Relaxed structures from a DFT study of the aqueous cleavage of the Si-H bond of Si(OSiH3)3-H (a cluster model of silicon's native oxide) by water (helped by NH3); 3 further explicit waters

They can include metastable forms and fragments. Learned potentials proposed many of the starting structures.

The reactants' complex (21 H, 1 N, 7 O and 4 Si atoms, singlet), relaxed in B3LYP-D4 in a continuum of water:
33
pbc="F F F"
Si -0.094 -1.246 3.599
O -0.851 -1.279 2.132
Si -1.682 -0.494 0.982
O -1.285 -1.102 -0.47
Si -0.731 -2.383 -1.353
O -1.26 1.086 1.012
Si -1.854 2.634 1.054
H -3.128 -0.623 1.203
O 1.658 1.073 0.721
N -1 1.296 -2.645
O 2.989 -1.167 -1.98
O 1.626 1.283 -2.011
O 2.592 -1.495 0.822
H 0.657 0.023 3.745
H -1.106 -1.354 4.676
H 0.831 -2.398 3.659
H -1.845 -3.332 -1.589
H -0.232 -1.859 -2.641
H 0.356 -3.067 -0.614
H -1.511 3.306 -0.219
H -3.324 2.59 1.231
H -1.217 3.34 2.188
H 0.715 1.13 0.952
H 1.672 1.21 -0.259
H -1.456 0.632 -2.016
H -1.451 2.202 -2.502
H -1.22 1.003 -3.6
H 2.515 -0.311 -2.071
H 2.909 -1.372 -1.024
H 2.048 2.056 -2.415
H 0.648 1.316 -2.291
H 2.189 -0.591 0.857
H 1.843 -2.108 0.868

The products' complex (21 H, 1 N, 7 O and 4 Si atoms, singlet), relaxed in B3LYP-D4 in a continuum of water:
33
pbc="F F F"
Si 1.474 -1.651 -3.197
O 0.315 -1.344 -2.078
Si -0.094 -0.588 -0.679
O 1.113 0.475 -0.33
Si 1.624 2.025 -0.502
O -1.413 0.342 -1.079
Si -2.113 0.872 -2.48
H 3.186 -2.074 -0.166
O -2.469 -1.311 2.098
N 1.038 -0.736 2.66
O -2.325 1.36 1.448
O 0.017 1.899 2.759
O -0.369 -1.559 0.531
H 1.884 -3.073 -3.112
H 0.914 -1.386 -4.545
H 2.655 -0.783 -2.975
H 0.478 2.964 -0.422
H 2.291 2.195 -1.818
H 2.593 2.322 0.577
H -1.094 1.508 -3.352
H -2.741 -0.259 -3.205
H -3.145 1.866 -2.108
H -1.705 -1.459 1.459
H -3.225 -1.774 1.709
H 2.046 -0.759 2.478
H 2.624 -2.564 -0.015
H 0.728 0.253 2.798
H -2.06 1.206 0.52
H -2.503 0.444 1.772
H -0.849 1.757 2.296
H -0.218 2.251 3.631
H 0.841 -1.28 3.505
H 0.504 -1.138 1.821

An intermediate (21 H, 1 N, 7 O and 4 Si atoms, singlet), relaxed in B3LYP-D4 in a continuum of water:
33
pbc="F F F"
Si -2.252 -2.934 -0.203
O -1.571 -1.462 -0.013
Si -0.201 -0.697 -0.952
O 1.124 0.098 -1.846
Si 1.159 0.644 -3.386
O 0.739 -0.645 0.43
Si 0.682 -1.264 1.945
H -0.132 -1.892 -1.835
O -2.833 0.3 1.673
N 2.91 1.22 -0.031
O -1.195 2.4 0.833
O 1.316 2.539 1.873
O -1.22 0.595 -1.356
H -3.001 -3.04 -1.486
H -1.242 -4.026 -0.184
H -3.206 -3.16 0.914
H 0.357 -0.226 -4.289
H 0.638 2.032 -3.505
H 2.568 0.645 -3.86
H 0.414 -2.724 1.941
H 2.019 -1.037 2.55
H -0.33 -0.592 2.794
H -2.679 -0.004 2.58
H -2.389 -0.376 1.101
H 3.524 1.891 -0.504
H 3.485 0.497 0.411
H 2.257 0.769 -0.72
H -1.782 1.745 1.278
H -1.063 1.984 -0.045
H 0.379 2.467 1.552
H 2.344 1.709 0.705
H -2.141 0.423 -1.112
H 1.321 2.121 2.747
